Relaxed structures: Pca21 HfO2(100) on I41/a CaMoO4(001)

1 cell of HfO2(100) on 1 of CaMoO4(001), with [010] along [100]; the film is strained by +3.9% and +3.4% in the plane and −2.3% along its normal. The learned potential PET-MAD placed the film on the substrate, for up to three pairs of terminations. DFT then relaxed up to 6 Å on each side of the interface, with the rest of the substrate held and the rest of the film rigid, and the same atoms of each slab alone.

The strained slab of Pca21 HfO2(100) alone (14 Hf and 28 O atoms), relaxed in r2SCAN+rVV10:
42
Lattice="5.2092 0 0 0 5.2092 0 0 0 30.72" pbc="T T F"
O 1.94 4.651 6.61
O 4.494 1.984 6.8
Hf 0.681 3.404 7.472
Hf 3.232 0.709 7.617
O 1.741 1.929 8.373
O 4.425 4.44 8.361
O 1.577 4.306 9.245
O 3.916 1.37 9.525
Hf 2.504 2.737 10.186
Hf 5.204 5.206 10.313
O 4.185 3.584 10.975
O 1.407 1.384 11.291
O 1.401 3.96 11.705
O 4.195 0.859 12.112
Hf 0.015 2.683 12.646
Hf 2.459 0.083 12.967
O 3.5 3.454 13.504
O 1.06 1.374 14.001
O 1.058 3.978 14.164
O 3.501 0.85 14.661
Hf 2.459 2.688 15.197
Hf 0.014 0.079 15.52
O 4.193 3.466 16.054
O 1.428 1.371 16.552
O 1.429 3.974 16.717
O 4.195 0.859 17.214
Hf 0.015 2.683 17.748
Hf 2.459 0.083 18.069
O 3.5 3.454 18.606
O 1.086 1.367 19.017
O 1.082 4.003 19.433
O 3.514 0.975 19.739
Hf 2.501 2.603 20.397
Hf 5.196 0.144 20.543
O 3.783 3.975 21.204
O 0.927 1.705 21.48
O 3.306 1.812 22.358
O 0.761 4.531 22.357
Hf 4.487 3.297 23.105
Hf 1.84 0.78 23.251
O 3.214 4.569 23.939
O 0.57 2.034 24.111
